Relaxed surfaces of Se7InBi4 (P3m1)

Miller indices refer to the conventional cell with roughly a = 4.1 Å, c = 47.3 Å. A slab's termination, or an adsorbate's site, needn't be the most stable one. Unless it was free, the lattice is the bulk crystal's, which may come from another functional.

A (01-11) slab (32 Bi, 8 In and 56 Se atoms), relaxed in r2SCAN+rVV10 with the first 54 atoms held:
96
Lattice="4.1246 0 0 -2.0623 47.6287 0 0 0 31.2924" pbc="T T F"
Se 2.062 15.551 11.737
Bi 0 29.767 11.862
Bi 2.062 43.508 12.023
Bi 2.062 10.118 12.146
Bi 0 23.859 12.306
Se 2.062 38.077 12.431
Se 0 18.428 12.715
Se 2.062 31.792 12.904
Se 0 45.154 13.093
Se 0 12.144 13.187
Se 2.062 25.508 13.376
Bi 0 39.726 13.501
Se 0 5.692 13.673
Bi 2.062 20.077 13.785
Bi 0 33.818 13.945
Se 0 0.5 14.063
Bi 2.062 14.169 14.229
Se 0 28.387 14.354
Se 2.062 41.751 14.543
Se 2.062 8.741 14.637
Se 0 22.102 14.827
In 2.062 4.577 14.951
Se 2.062 35.466 15.016
In 2.062 1.794 15.16
Se 0 15.818 15.299
Bi 2.062 30.035 15.424
Bi 0 43.776 15.585
Bi 0 10.386 15.708
Bi 2.062 24.127 15.868
Se 0 38.345 15.993
Se 2.062 18.696 16.277
Se 0 32.06 16.466
Se 2.062 12.412 16.749
Se 2.062 45.422 16.655
Se 0 25.776 16.938
Bi 2.062 39.994 17.063
Se 2.062 5.96 17.235
Bi 0 20.345 17.347
Bi 2.062 34.086 17.507
Se 2.062 0.768 17.625
Bi 0 14.437 17.791
Se 2.062 28.654 17.916
Se 0 42.018 18.105
Se 0 9.009 18.199
Se 2.062 22.37 18.389
In 0 4.845 18.513
Se 0 35.734 18.578
In 0 2.062 18.722
Se 2.062 16.086 18.861
Bi 0 30.303 18.986
Bi 2.062 44.044 19.147
Bi 2.062 10.654 19.27
Bi 0 24.395 19.43
Se 2.062 38.613 19.555
Se 0 27.365 7.599
Se 2.062 7.801 7.906
Bi 2.062 28.988 8.294
Bi 0 9.415 8.636
Se 0 37.795 8.958
Se 2.062 18.178 9.219
Se 0 31.391 9.409
Se 2.062 11.833 9.736
Bi 2.062 39.287 9.923
Se 2.062 5.052 10.066
Bi 0 19.654 10.211
Se 2.062 0.311 10.458
Bi 2.062 33.18 10.46
Bi 0 13.647 10.796
Se 2.062 28.059 10.892
Se 0 8.412 11.202
Se 0 41.583 11.153
In 0 4.311 11.376
Se 2.062 21.947 11.432
In 0 1.371 11.525
Se 0 34.989 11.483
Se 0 19.174 19.811
Se 2.062 32.214 19.863
Se 0 12.566 20.152
Se 0 45.693 20.204
Se 2.062 26.104 20.401
Bi 0 40.487 20.485
Se 0 6.462 20.659
Bi 2.062 20.984 20.832
Bi 0 34.506 21.081
Se 0 0.946 21.202
In 2.062 2.621 21.283
Bi 2.062 14.873 21.365
Se 2.062 42.285 21.548
Se 0 22.771 21.886
In 2.062 5.367 21.991
Se 2.062 35.978 22.078
Se 0 16.354 22.345
Bi 0 44.534 22.744
Bi 2.062 25.173 22.998
Se 0 26.794 23.697
Se 2.062 46.017 23.72

A (01-12) slab (32 Bi, 8 In and 56 Se atoms), relaxed in r2SCAN+rVV10 with the first 57 atoms held:
96
Lattice="4.1246 0 0 0 48.0289 0 0 0 31.4129" pbc="T T F"
Bi 2.062 10.476 11.708
Bi 0 34.244 11.745
In 0 1.867 11.799
Se 2.062 25.915 11.794
Se 2.062 42.2 11.752
Se 0 12.574 12.596
Bi 2.062 20.53 12.604
Se 0 28.858 12.555
Bi 0 44.297 12.641
Se 2.062 35.968 12.69
Bi 2.062 14.671 13.485
Se 0 22.626 13.492
Bi 2.062 30.582 13.5
Se 0 38.911 13.451
Se 0 6.176 13.559
Se 2.062 46.018 13.586
Se 0 1.027 14.333
Se 2.062 9.288 14.295
Se 0 16.395 14.43
Bi 2.062 24.723 14.381
Se 0 32.679 14.388
Bi 2.062 40.635 14.396
In 2.062 5.159 14.916
Bi 0 11.008 15.24
Se 2.062 19.337 15.191
In 2.062 2.399 15.331
Se 0 26.447 15.326
Bi 2.062 34.776 15.277
Se 0 42.731 15.285
Se 2.062 13.106 16.128
Bi 0 21.061 16.136
Se 2.062 29.39 16.087
Se 0 36.499 16.222
Bi 2.062 44.828 16.173
Bi 0 15.202 17.017
Se 2.062 23.158 17.025
Bi 0 31.113 17.032
Se 2.062 39.442 16.983
Se 2.062 6.707 17.091
Se 0 46.549 17.118
Se 0 9.819 17.827
Se 2.062 1.558 17.865
Bi 0 25.254 17.913
Se 2.062 33.21 17.921
Bi 0 41.166 17.928
Se 2.062 16.926 17.962
In 0 5.69 18.448
Se 0 19.869 18.723
Bi 2.062 11.539 18.772
Bi 0 35.307 18.809
Se 2.062 43.262 18.817
In 0 2.93 18.863
Se 2.062 26.978 18.858
Se 0 29.921 19.619
Se 0 13.637 19.661
Bi 2.062 21.592 19.668
Bi 0 45.359 19.705
Se 2.062 7.819 7.612
Bi 0 9.47 8.247
Se 2.062 18.133 8.242
Se 2.062 11.931 9.144
Bi 0 19.707 9.071
Se 2.062 28.349 9.085
Se 2.062 5.364 9.965
Bi 0 29.894 9.968
Se 2.062 38.303 9.977
Bi 0 13.789 10.065
Se 2.062 22.088 10.07
Se 2.062 0.747 10.789
Bi 0 39.882 10.83
Se 0 8.695 10.894
Se 2.062 15.671 10.956
Bi 0 23.965 11.002
Se 2.062 32.266 11.016
In 0 4.728 11.322
Se 0 18.789 11.698
Se 2.062 37.046 19.717
Se 0 23.57 20.399
Bi 2.062 31.87 20.411
Se 0 40.123 20.439
Se 0 7.464 20.466
Bi 2.062 15.958 20.581
Se 2.062 47.099 20.627
Se 0 33.747 21.345
Bi 2.062 41.995 21.328
Se 0 2.019 21.42
In 2.062 3.698 21.372
Se 0 17.529 21.448
Bi 2.062 25.941 21.444
In 2.062 6.485 21.888
Se 0 27.483 22.332
Bi 2.062 36.123 22.342
Se 0 43.841 22.256
Se 0 37.696 23.177
Bi 2.062 46.181 23.26
Se 0 47.729 24.125
